Relaxed structures: I4/mmm In(110) on P63/mcm Ti5Si3(10-10)

10 cells of In(110) on 3 of Ti5Si3(10-10), with [3-3-1] along [1-210]; the film is strained by +2.7% and +0.5% in the plane and −2.7% along its normal. The learned potential PET-MAD placed the film on the substrate, for up to three pairs of terminations. DFT then relaxed up to 6 Å on each side of the interface, with the rest of the substrate held and the rest of the film rigid, and the same atoms of each slab alone.

The strained slab of I4/mmm In(110) alone (In50), relaxed in r2SCAN+rVV10:
50
Lattice="0 7.44 0 -15.3106 0 0 0 0 22.4" pbc="T T F"
In -13.042 0.666 6.633
In -5.386 0.666 6.633
In -8.448 2.154 6.633
In -0.793 2.154 6.633
In -11.51 3.642 6.633
In -3.855 3.642 6.633
In -14.573 5.13 6.633
In -6.917 5.13 6.633
In -9.979 6.618 6.633
In -2.324 6.618 6.633
In -10.744 1.409 8.928
In -3.089 1.409 8.928
In -13.806 2.897 8.928
In -6.151 2.897 8.928
In -9.213 4.385 8.928
In -1.558 4.385 8.928
In -12.275 5.873 8.928
In -4.62 5.873 8.928
In -7.682 7.361 8.928
In -0.027 7.361 8.928
In -13.039 0.667 11.2
In -5.383 0.667 11.2
In -8.445 2.155 11.2
In -0.79 2.155 11.2
In -11.507 3.643 11.2
In -3.852 3.643 11.2
In -14.57 5.131 11.2
In -6.914 5.131 11.2
In -9.976 6.619 11.2
In -2.321 6.619 11.2
In -10.743 1.404 13.472
In -3.088 1.404 13.472
In -13.805 2.892 13.472
In -6.15 2.892 13.472
In -9.212 4.38 13.472
In -1.557 4.38 13.472
In -12.274 5.868 13.472
In -4.619 5.868 13.472
In -7.681 7.356 13.472
In -0.026 7.356 13.472
In -13.04 0.663 15.767
In -5.385 0.663 15.767
In -8.447 2.151 15.767
In -0.792 2.151 15.767
In -11.509 3.639 15.767
In -3.854 3.639 15.767
In -14.571 5.127 15.767
In -6.916 5.127 15.767
In -9.978 6.615 15.767
In -2.323 6.615 15.767

The interface (In50Si36Ti60), relaxed in r2SCAN+rVV10:
146
Lattice="0 7.44 0 -15.3106 0 0 0 0 35.84" pbc="T T F"
Ti -14.034 1.011 6.78
Ti -8.931 1.011 6.78
Ti -3.827 1.011 6.78
Ti -11.485 6.434 6.78
Ti -6.381 6.434 6.78
Ti -1.277 6.434 6.78
Ti -15.308 3.72 7.208
Ti -12.762 3.722 7.205
Ti -10.205 3.72 7.208
Ti -7.658 3.722 7.205
Ti -5.101 3.72 7.208
Ti -2.555 3.722 7.205
Si -11.482 1.453 7.424
Si -6.378 1.453 7.424
Si -1.275 1.453 7.424
Si -14.035 5.988 7.428
Si -8.932 5.988 7.428
Si -3.828 5.988 7.428
Si -14.032 2.285 8.97
Si -8.929 2.285 8.97
Si -3.825 2.285 8.97
Si -11.482 5.155 8.969
Si -6.378 5.155 8.969
Si -1.275 5.155 8.969
Ti -12.758 0 9.266
Ti -10.207 0.001 9.268
Ti -7.655 0 9.266
Ti -5.104 0.001 9.268
Ti -2.551 0 9.266
Ti 0 0.001 9.268
Ti -11.483 2.781 9.851
Ti -6.379 2.781 9.851
Ti -1.276 2.781 9.851
Ti -14.035 4.658 9.851
Ti -8.931 4.658 9.851
Ti -3.828 4.658 9.851
Si -11.483 0.802 11.438
Si -6.379 0.802 11.438
Si -1.276 0.802 11.438
Ti -14.035 1.86 11.438
Ti -8.931 1.86 11.438
Ti -3.828 1.86 11.438
Ti -11.483 5.58 11.438
Ti -6.379 5.58 11.438
Ti -1.276 5.58 11.438
Si -14.035 6.638 11.438
Si -8.931 6.638 11.438
Si -3.828 6.638 11.438
Ti -11.484 2.793 13.044
Ti -6.379 2.79 13.04
Ti -1.276 2.795 13.036
Ti -14.036 4.649 13.043
Ti -8.93 4.647 13.043
Ti -3.825 4.644 13.034
Ti -12.755 0.01 13.576
Ti -10.208 0.001 13.576
Ti -5.103 0 13.567
Ti -2.55 0 13.569
Ti -7.659 7.43 13.574
Ti 0.001 7.437 13.568
Si -14.046 2.266 13.964
Si -8.931 2.265 13.96
Si -3.829 2.263 13.962
Si -11.485 5.177 13.96
Si -6.366 5.172 13.962
Si -1.274 5.175 13.964
Si -6.378 1.441 15.33
Si -1.266 1.449 15.33
Si -14.034 6 15.338
Si -3.832 5.986 15.325
Si -11.476 1.456 15.357
Si -8.935 5.986 15.353
Ti -12.761 3.718 15.739
Ti -7.655 3.723 15.737
Ti -2.548 3.714 15.748
Ti -15.308 3.721 15.763
Ti -10.21 3.726 15.757
Ti -5.099 3.71 15.764
Ti -8.932 0.94 16.24
Ti -11.478 6.502 16.245
Ti -14.029 0.975 16.273
Ti -3.821 0.961 16.256
Ti -6.382 6.471 16.261
Ti -1.277 6.476 16.259
Ti -6.358 1.734 17.808
Ti -1.27 1.724 17.812
Si -8.865 2.952 17.849
Ti -14.066 5.711 17.827
Ti -3.824 5.692 17.804
Ti -11.462 1.843 17.863
Si -14.013 3.081 17.912
Si -3.809 3.061 17.914
Si -6.382 4.371 17.885
Si -1.286 4.369 17.903
Si -11.567 4.49 17.857
Ti -8.953 5.606 17.857
In -8.907 0.718 19.41
In -3.889 0.848 19.392
In -14.037 0.92 19.45
In -6.387 6.512 19.421
In -1.226 6.564 19.427
In -11.553 6.713 19.427
In -10.143 3.816 20.151
In -6.792 2.912 20.396
In -13.757 4.593 20.491
In -3.681 4.782 20.486
In -1.29 2.576 20.559
In -12.175 2.476 21.912
In -8.14 5.316 21.962
In -2.637 0.271 22.095
In -5.815 0.16 22.167
In -9.168 1.585 22.298
In -14.537 0.419 22.388
In -0.884 4.924 22.354
In -11.301 6.19 22.387
In -5.01 3.434 22.705
In -11.919 1.149 24.7
In -4.264 1.149 24.7
In -14.982 2.637 24.7
In -7.326 2.637 24.7
In -10.388 4.125 24.7
In -2.733 4.125 24.7
In -13.451 5.613 24.7
In -5.795 5.613 24.7
In -8.857 7.101 24.7
In -1.202 7.101 24.7
In -14.217 0.399 26.973
In -6.562 0.399 26.973
In -9.624 1.887 26.973
In -1.969 1.887 26.973
In -12.686 3.375 26.973
In -5.031 3.375 26.973
In -8.093 4.863 26.973
In -0.438 4.863 26.973
In -11.155 6.351 26.973
In -3.5 6.351 26.973
In -11.921 1.145 29.268
In -4.266 1.145 29.268
In -14.983 2.634 29.268
In -7.328 2.634 29.268
In -10.39 4.122 29.268
In -2.735 4.122 29.268
In -13.452 5.61 29.268
In -5.797 5.61 29.268
In -8.859 7.098 29.268
In -1.204 7.098 29.268

The interface (In50Si36Ti60), relaxed in r2SCAN+rVV10:
146
Lattice="0 7.44 0 -15.3106 0 0 0 0 35.84" pbc="T T F"
Si -14.034 2.251 6.644
Si -8.931 2.251 6.644
Si -3.827 2.251 6.644
Si -11.484 5.204 6.643
Si -6.381 5.204 6.643
Si -1.277 5.204 6.643
Ti -12.76 0.009 7.015
Ti -10.207 0.006 7.012
Ti -7.657 0.009 7.015
Ti -5.103 0.006 7.012
Ti -2.553 0.009 7.015
Ti 0 0.006 7.012
Ti -11.477 2.777 7.502
Ti -6.374 2.777 7.502
Ti -1.27 2.777 7.502
Ti -14.032 4.681 7.486
Ti -8.929 4.681 7.486
Ti -3.825 4.681 7.486
Si -11.481 0.818 9.147
Si -6.377 0.818 9.147
Si -1.274 0.818 9.147
Si -14.036 6.625 9.145
Si -8.933 6.625 9.145
Si -3.829 6.625 9.145
Ti -14.033 1.898 9.181
Ti -8.93 1.898 9.181
Ti -3.826 1.898 9.181
Ti -11.485 5.544 9.181
Ti -6.382 5.544 9.181
Ti -1.278 5.544 9.181
Ti -11.484 2.793 10.761
Ti -6.38 2.793 10.761
Ti -1.277 2.793 10.761
Ti -14.037 4.647 10.759
Ti -8.933 4.647 10.759
Ti -3.83 4.647 10.759
Ti -12.759 0.001 11.288
Ti -10.206 0 11.289
Ti -7.655 0.001 11.288
Ti -5.103 0 11.289
Ti -2.552 0.001 11.288
Ti 0.001 0 11.289
Si -14.035 2.261 11.67
Si -8.931 2.261 11.67
Si -3.828 2.261 11.67
Si -11.483 5.179 11.67
Si -6.379 5.179 11.67
Si -1.276 5.179 11.67
Si -11.483 1.459 13.059
Si -6.379 1.459 13.059
Si -1.276 1.459 13.059
Si -14.035 5.981 13.059
Si -8.931 5.981 13.059
Si -3.828 5.981 13.059
Ti -10.207 3.72 13.429
Ti -5.096 3.714 13.443
Ti -0.008 3.726 13.443
Ti -12.76 3.723 13.466
Ti -7.654 3.718 13.467
Ti -2.552 3.72 13.472
Ti -14.041 0.926 13.975
Ti -8.929 0.923 13.988
Ti -3.837 0.931 14.007
Ti -11.485 6.517 13.987
Ti -6.373 6.514 13.974
Ti -1.267 6.509 14.005
Ti -11.507 1.838 15.556
Ti -6.395 1.876 15.562
Ti -1.32 1.857 15.56
Si -14.096 2.91 15.584
Si -8.988 2.916 15.589
Si -3.86 2.933 15.636
Si -11.427 4.525 15.588
Si -6.316 4.533 15.585
Si -1.244 4.51 15.635
Ti -14.019 5.565 15.56
Ti -8.907 5.604 15.555
Ti -3.784 5.586 15.561
Ti -14.032 0.919 17.116
Ti -6.381 6.528 17.114
Ti -3.866 0.982 17.25
Ti -1.234 6.466 17.242
Ti -8.984 1.008 17.275
Ti -11.428 6.437 17.27
Ti -12.744 3.675 17.647
Ti -7.669 3.768 17.646
Ti -15.287 3.704 17.826
Ti -10.206 3.722 17.783
Ti -5.125 3.744 17.827
Ti -2.551 3.723 17.806
Si -11.533 1.432 18.04
Si -1.213 1.439 18.023
Si -6.489 1.459 18.042
Si -13.92 5.986 18.036
Si -8.88 6.011 18.039
Si -3.886 6.009 18.023
In -2.543 0.004 19.943
In -13.625 2.087 19.942
In -6.788 5.363 19.936
In -10.206 0.004 20.009
In -8.615 2.565 20.045
In -11.8 4.882 20.048
In -4.925 1.667 20.152
In -0.145 5.797 20.157
In -1.253 2.97 20.432
In -3.848 4.499 20.436
In -7.569 0.214 21.88
In -12.796 7.258 21.916
In -10.85 2.276 22.37
In -6.657 3.32 22.368
In -13.75 4.159 22.385
In -9.544 5.249 22.393
In -0.268 0.996 22.475
In -4.792 6.517 22.468
In -3.325 2.177 22.678
In -1.753 5.354 22.669
In -10.199 0.046 24.784
In -2.544 0.046 24.784
In -13.261 1.534 24.784
In -5.606 1.534 24.784
In -8.668 3.022 24.784
In -1.013 3.022 24.784
In -11.73 4.51 24.784
In -4.075 4.51 24.784
In -14.792 5.998 24.784
In -7.137 5.998 24.784
In -7.904 0.784 27.057
In -0.249 0.784 27.057
In -10.966 2.272 27.057
In -3.311 2.272 27.057
In -14.028 3.76 27.057
In -6.373 3.76 27.057
In -9.435 5.248 27.057
In -1.78 5.248 27.057
In -12.497 6.736 27.057
In -4.842 6.736 27.057
In -10.201 0.043 29.352
In -2.546 0.043 29.352
In -13.263 1.531 29.352
In -5.608 1.531 29.352
In -8.67 3.019 29.352
In -1.015 3.019 29.352
In -11.732 4.507 29.352
In -4.077 4.507 29.352
In -14.794 5.995 29.352
In -7.139 5.995 29.352
